Relaxed structures from a DFT study of the reaction H2* → 2 H* on Ir(111) precovered with 3.1 acac per nm²

They can include metastable forms and reference structures, such as a clean host or a free molecule. Learned potentials proposed many of the starting structures, and made any amorphous part.

A slab (C25H35Ir150O10), relaxed in rev-vdW-DF2 with the first 100 atoms held:
220
Lattice="13.643 0 0 -6.8215 11.8152 0 0 0 30" pbc="T T F"
Ir 1.364 0.788 6
Ir 4.093 0.788 6
Ir 6.821 0.788 6
Ir 9.55 0.788 6
Ir 12.279 0.788 6
Ir 0 3.151 6
Ir 2.729 3.151 6
Ir 5.457 3.151 6
Ir 8.186 3.151 6
Ir 10.914 3.151 6
Ir -1.364 5.514 6
Ir 1.364 5.514 6
Ir 4.093 5.514 6
Ir 6.822 5.514 6
Ir 9.55 5.514 6
Ir -2.729 7.877 6
Ir 0 7.877 6
Ir 2.729 7.877 6
Ir 5.457 7.877 6
Ir 8.186 7.877 6
Ir -4.093 10.24 6
Ir -1.364 10.24 6
Ir 1.364 10.24 6
Ir 4.093 10.24 6
Ir 6.822 10.24 6
Ir 0 0 8.228
Ir 2.729 0 8.228
Ir 5.457 0 8.228
Ir 8.186 0 8.228
Ir 10.914 0 8.228
Ir -1.364 2.363 8.228
Ir 1.364 2.363 8.228
Ir 4.093 2.363 8.228
Ir 6.822 2.363 8.228
Ir 9.55 2.363 8.228
Ir -2.729 4.726 8.228
Ir 0 4.726 8.228
Ir 2.729 4.726 8.228
Ir 5.457 4.726 8.228
Ir 8.186 4.726 8.228
Ir -4.093 7.089 8.228
Ir -1.364 7.089 8.228
Ir 1.364 7.089 8.228
Ir 4.093 7.089 8.228
Ir 6.821 7.089 8.228
Ir -5.457 9.452 8.228
Ir -2.729 9.452 8.228
Ir 0 9.452 8.228
Ir 2.729 9.452 8.228
Ir 5.457 9.452 8.228
Ir 0 1.575 10.456
Ir 2.729 1.575 10.456
Ir 5.457 1.575 10.456
Ir 8.186 1.575 10.456
Ir 10.914 1.575 10.456
Ir -1.364 3.938 10.456
Ir 1.364 3.938 10.456
Ir 4.093 3.938 10.456
Ir 6.822 3.938 10.456
Ir 9.55 3.938 10.456
Ir -2.729 6.301 10.456
Ir 0 6.301 10.456
Ir 2.729 6.301 10.456
Ir 5.457 6.301 10.456
Ir 8.186 6.301 10.456
Ir -4.093 8.665 10.456
Ir -1.364 8.665 10.456
Ir 1.364 8.665 10.456
Ir 4.093 8.665 10.456
Ir 6.821 8.665 10.456
Ir -5.457 11.027 10.456
Ir -2.729 11.027 10.456
Ir 0 11.027 10.456
Ir 2.729 11.027 10.456
Ir 5.457 11.027 10.456
Ir 1.364 0.788 12.684
Ir 4.093 0.788 12.684
Ir 6.821 0.788 12.684
Ir 9.55 0.788 12.684
Ir 12.279 0.788 12.684
Ir 0 3.151 12.684
Ir 2.729 3.151 12.684
Ir 5.457 3.151 12.684
Ir 8.186 3.151 12.684
Ir 10.914 3.151 12.684
Ir -1.364 5.514 12.684
Ir 1.364 5.514 12.684
Ir 4.093 5.514 12.684
Ir 6.822 5.514 12.684
Ir 9.55 5.514 12.684
Ir -2.729 7.877 12.684
Ir 0 7.877 12.684
Ir 2.729 7.877 12.684
Ir 5.457 7.877 12.684
Ir 8.186 7.877 12.684
Ir -4.093 10.24 12.684
Ir -1.364 10.24 12.684
Ir 1.364 10.24 12.684
Ir 4.093 10.24 12.684
Ir 6.822 10.24 12.684
Ir 0.003 0.019 14.897
Ir 2.739 0.01 14.902
Ir 5.446 0.007 14.925
Ir -1.361 2.372 14.905
Ir 1.359 2.374 14.928
Ir 4.094 2.358 14.907
Ir 6.816 2.355 14.904
Ir 9.529 2.354 14.883
Ir -2.728 4.727 14.909
Ir -0.003 4.724 14.906
Ir 2.72 4.726 14.892
Ir 5.466 4.744 14.914
Ir 8.194 4.739 14.893
Ir -1.389 7.088 14.926
Ir 1.361 7.124 14.914
Ir 4.102 7.103 14.91
Ir 6.824 7.089 14.932
Ir 9.546 7.088 14.896
Ir -0.027 9.44 14.94
Ir 5.454 9.442 14.904
Ir 8.171 9.445 14.899
Ir -2.735 9.466 14.922
Ir 2.718 9.463 14.948
Ir 1.352 11.809 14.9
Ir 4.073 11.807 14.886
Ir 10.912 1.574 17.033
Ir 2.72 6.283 17.049
Ir -5.477 11.016 17.04
Ir 5.477 11.055 17.042
Ir 0.003 1.546 17.131
Ir 2.735 1.58 17.135
Ir 5.484 1.603 17.097
Ir -1.355 3.913 17.15
Ir 6.858 3.928 17.071
Ir 9.531 3.883 17.054
Ir 1.402 3.954 17.112
Ir 4.103 3.973 17.056
Ir -2.712 6.216 17.09
Ir 0.023 6.318 17.053
Ir 5.489 6.266 17.143
Ir -1.402 8.63 17.135
Ir 4.1 8.648 17.144
Ir -4.112 8.68 17.099
Ir 1.354 8.657 17.148
Ir 6.835 8.664 17.101
Ir -2.732 11.038 17.114
Ir -0.008 11.024 17.09
Ir 2.797 11.054 17.101
Ir 8.195 1.533 17.233
Ir 8.239 6.295 17.208
C 8.313 0.467 19.15
O -3.209 6.021 19.062
C 9.215 6.683 19.137
C -4.125 8.211 19.132
C 0.325 11.247 19.136
O 2.682 11.568 19.089
O 5.311 1.803 19.238
C 2.916 1.546 19.296
O -0.238 1.596 19.292
C -1.215 3.795 19.298
O 1.169 4.202 19.284
O 5.18 6.313 19.292
C 4.248 8.537 19.289
O -1.72 8.598 19.255
O 6.632 8.909 19.256
O 1.195 8.973 19.266
O -3.021 11.118 19.284
C -0.009 4.628 19.53
C 4.176 2.255 19.586
H -4.938 8.738 19.648
C 5.468 9.327 19.56
H -0.562 11.666 19.635
C 2.952 0.139 19.712
H 2.062 2.076 19.728
H -2.101 4.274 19.733
H 3.379 9.025 19.74
C -1.005 2.44 19.823
C 4.405 7.163 19.795
C -2.833 8.478 19.819
C 0.742 9.999 19.826
H 0.582 6.641 20.049
H 9.101 2.227 20.122
H 8.178 5.08 20.134
H -1.177 6.299 20.21
H 6.135 11.262 20.186
C 8.309 1.481 20.283
H 7.344 2 20.328
C -0.168 5.889 20.334
C 8.368 6.154 20.28
H 7.408 6.681 20.329
H 4.36 11.004 20.318
H 3.201 3.971 20.428
H 5.003 4.074 20.358
C 5.348 10.54 20.431
C 4.142 3.416 20.533
H -5.223 10.537 20.605
H 2.703 6.317 20.733
C -4.776 11.516 20.83
H 11.048 1.507 20.87
H 1.253 0.435 21.009
C 3.656 6.783 21.042
C 11.97 2.061 21.114
H 8.903 6.285 21.242
H 8.491 0.973 21.252
C -2.819 8.493 21.324
C 0.717 9.969 21.33
H -0.022 5.625 21.401
H 5.474 10.217 21.484
H 4.195 3.019 21.566
H 4.222 6.041 21.619
H 12.614 1.391 21.7
H 11.693 2.944 21.705
H -2.709 7.45 21.668
H 3.421 7.66 21.659
H -3.763 8.876 21.731
H 0.683 8.936 21.701
H -1.97 9.074 21.703
H 1.648 10.444 21.689
H -0.121 10.557 21.727
H -4.17 11.416 21.748
